Relaxed surfaces of BaV8O21 (P-1)

Miller indices refer to the conventional cell with roughly a = 7.2 Å, b = 7.9 Å, c = 15.2 Å, alpha = 89.8°, beta = 90.0°, gamma = 76.7°. A slab's termination, or an adsorbate's site, needn't be the most stable one. Unless it was free, the lattice is the bulk crystal's, which may come from another functional.

A (221) slab (8 Ba, 168 O and 64 V atoms), relaxed in r2SCAN with the first 92 atoms held:
240
Lattice="9.2469 0 0 4.4727 30.2184 0 0 0 26.9505" pbc="T T F"
O 5.741 0.15 11.425
O 7.981 15.265 11.433
O 9.251 23.53 11.38
O 11.764 24.368 11.357
O 4.438 6.376 11.481
O 6.897 8.403 11.488
V 5.371 2.028 11.744
V 7.611 17.164 11.734
O 6.495 21.468 11.65
O 5.741 13.813 11.766
O 7.98 28.911 11.768
V 5.272 5.113 11.989
V 6.595 11.924 12.036
O 3.259 13.017 12.049
V 7.47 20.256 12.007
V 8.817 27.034 12.028
O 5.496 28.126 12.049
V 8.296 5.778 12.092
V 9.171 14.109 12.063
V 10.494 20.92 12.11
V 11.421 29.217 12.071
O 10.025 12.221 12.333
O 12.258 27.34 12.331
O 9.271 4.565 12.449
V 8.155 8.869 12.365
V 10.395 24.005 12.355
O 8.869 17.63 12.611
O 11.328 19.657 12.618
O 4.002 1.666 12.742
O 6.515 2.503 12.719
O 7.785 10.768 12.666
O 10.025 25.884 12.674
O 6.365 16.819 12.829
O 11.233 22.315 12.817
Ba 4.74 23.286 12.813
O 1.62 0.371 12.916
O 8.938 7.187 12.881
O 10.122 15.037 12.936
O 12.381 30.123 12.917
V 4.383 13.973 13.037
O 3.816 15.47 12.96
V 6.618 29.079 13.038
O 6.789 5.6 13.192
O 8.957 20.865 13.194
O 8.066 13.289 13.326
O 10.304 28.413 13.348
O 5.642 12.206 13.603
O 7.881 27.33 13.625
O 4.684 4.801 13.758
O 6.989 19.754 13.756
V 9.328 11.541 13.912
V 11.563 26.646 13.913
O 9.854 10.03 14.034
O 3.565 10.496 14.034
O 12.13 25.149 13.991
O 5.824 25.583 14.014
O 2.536 3.214 14.07
Ba 11.207 17.333 14.137
O 4.713 18.304 14.134
O 9.582 23.8 14.121
O 4.958 7.898 14.231
O 7.472 8.735 14.208
O 5.921 14.736 14.277
O 4.618 20.963 14.332
O 7.078 22.989 14.34
O 8.162 29.851 14.285
O 2.203 5.836 14.502
V 3.319 1.532 14.585
O 3.688 13.279 14.619
V 5.551 16.614 14.595
O 5.922 28.399 14.617
V 5.453 19.699 14.841
V 3.177 4.623 14.859
V 4.525 11.402 14.879
O 10.45 12.493 14.901
V 7.129 13.585 14.923
V 8.477 20.364 14.943
V 6.775 26.51 14.888
O 12.687 27.603 14.901
V 9.352 28.695 14.914
V 6.201 5.288 14.961
V 6.103 8.373 15.207
O 7.966 11.708 15.183
V 8.335 23.455 15.217
O 10.205 26.807 15.185
O 9.451 19.151 15.3
O 4.576 1.998 15.462
O 7.036 4.024 15.47
O 5.733 10.251 15.525
O 7.965 25.354 15.517
O 4.182 16.252 15.594
O 6.696 17.089 15.571
O 4.034 12.461 7.033
O 6.118 27.807 6.986
O 9.843 13.203 7.893
O 12.086 28.389 7.866
O 8.987 6.016 8.048
O 7.565 1.09 8.062
O 9.832 16.055 8.087
O 7.047 4.175 8.304
O 9.222 9.041 8.325
O 3.719 20.845 8.312
O 10.139 21.662 8.274
O 9.897 26.656 8.264
O 7.609 11.514 8.376
V 3.886 13.159 8.44
O 2.845 14.652 8.369
O 7.832 20.265 8.421
O 11.684 23.628 8.431
V 6.062 28.407 8.439
O 5.003 29.896 8.489
O 10.264 18.967 8.591
O 6.409 6.835 8.687
O 2.483 9.733 8.684
V 10.407 14.526 8.732
O 4.739 24.861 8.718
V 12.535 29.741 8.726
Ba 5.638 19.037 8.934
V 7.414 2.582 9.032
O 7.895 14.284 9.001
V 9.348 20.429 9.037
O 10.164 29.431 8.994
V 7.481 5.719 9.065
O 5.425 13.568 9.106
V 12.043 21.922 9.13
O 7.654 28.696 9.072
V 8.59 12.411 9.196
V 10.828 27.536 9.151
V 0.987 6.22 9.304
V 9.842 17.392 9.272
V 10.291 9.427 9.429
V 12.663 24.541 9.51
O 5.205 27.368 9.524
O 1.843 4.884 9.613
O 3.029 12.162 9.556
O 1.862 7.605 9.755
O 12.098 26.409 9.796
O 8.751 2.691 9.945
O 9.867 11.322 9.865
O 6.017 16.054 9.939
O 8.267 17.479 9.907
O 3.705 0.891 10.048
O 6.106 2.258 10.006
Ba 4.523 8.709 10.048
V 6.562 14.527 10.105
O 3.961 22.793 10.119
V 8.799 29.609 10.103
O 8.823 6.301 10.395
O 10.191 14.021 10.399
O 10.887 16.992 10.416
O 11.264 21.022 10.427
O 12.416 29.178 10.39
O 7.749 12.724 10.82
O 9.959 27.808 10.764
O 6.835 5.199 10.856
O 8.955 20.453 10.875
O 5.654 11.006 11.13
V 2.192 11.902 11.141
V 4.417 27.077 11.105
O 9.386 9.141 11.247
O 7.851 26.132 11.188
Ba 1.839 2.742 11.336
O 4.518 3.73 11.299
O 6.752 18.862 11.268
O 4.882 25.577 11.397
O 2.672 10.419 11.463
O 13.274 30.2 15.487
Ba 9.634 7.659 15.614
O 11.064 15.043 15.553
O 2.087 1.26 15.703
O 6.956 6.671 15.652
O 9.195 21.758 15.683
V 2.283 13.543 15.846
O 8.095 14.487 15.762
V 4.507 28.717 15.809
O 10.292 29.614 15.821
O 4.639 5.201 16.095
O 6.991 20.167 16.076
O 8.197 27.895 16.131
O 5.987 12.811 16.187
O 4.682 19.597 16.524
O 5.06 23.627 16.535
O 2.651 4.1 16.556
O 3.53 11.441 16.56
O 5.755 26.598 16.551
V 7.147 11.01 16.848
O 2.739 17.827 16.832
V 9.384 26.092 16.845
Ba 6.95 1.692 16.903
O 5.367 8.143 16.944
O 7.768 9.51 16.903
O 2.722 7.71 17.005
O 7.679 23.14 17.043
O 9.929 24.565 17.011
O 6.079 29.298 17.085
O 9.612 2.796 17.195
O 3.849 14.21 17.154
O 9.63 5.517 17.337
O 10.741 13.252 17.426
V 3.283 16.078 17.44
O 12.917 28.457 17.395
V 1.182 0.974 17.522
V 1.24 4.181 17.646
V 6.104 23.228 17.679
V 5.118 13.083 17.8
V 3.903 18.697 17.821
O 10.522 27.051 17.845
V 7.356 28.208 17.755
V 3.993 4.682 17.886
V 4.06 7.819 17.918
O 8.292 11.923 17.879
V 6.598 20.19 17.914
O 8.051 26.335 17.949
O 5.782 11.189 17.956
Ba 10.308 21.583 18.017
V 3.411 10.878 18.224
O 11.207 15.758 18.232
V 5.539 26.093 18.218
O 8.99 0.668 18.267
O 5.065 3.566 18.263
O 5.682 21.652 18.359
O 1.696 10.724 18.461
V 9.885 12.212 18.511
O 4.262 16.991 18.52
O 8.114 20.354 18.53
V 12.06 27.461 18.511
O 2.252 1.36 18.626
O 4.427 6.226 18.647
O 2.98 19.775 18.638
O 3.855 25.967 18.581
O 8.337 29.105 18.574
O 6.049 13.963 18.687
O 5.807 18.957 18.676
O 2.486 4.385 18.902
O 3.909 9.31 18.888
O 6.115 24.564 18.864
O 3.861 12.23 19.084
O 6.103 27.416 19.058
O 11.912 28.158 19.918
O 9.829 12.812 19.965
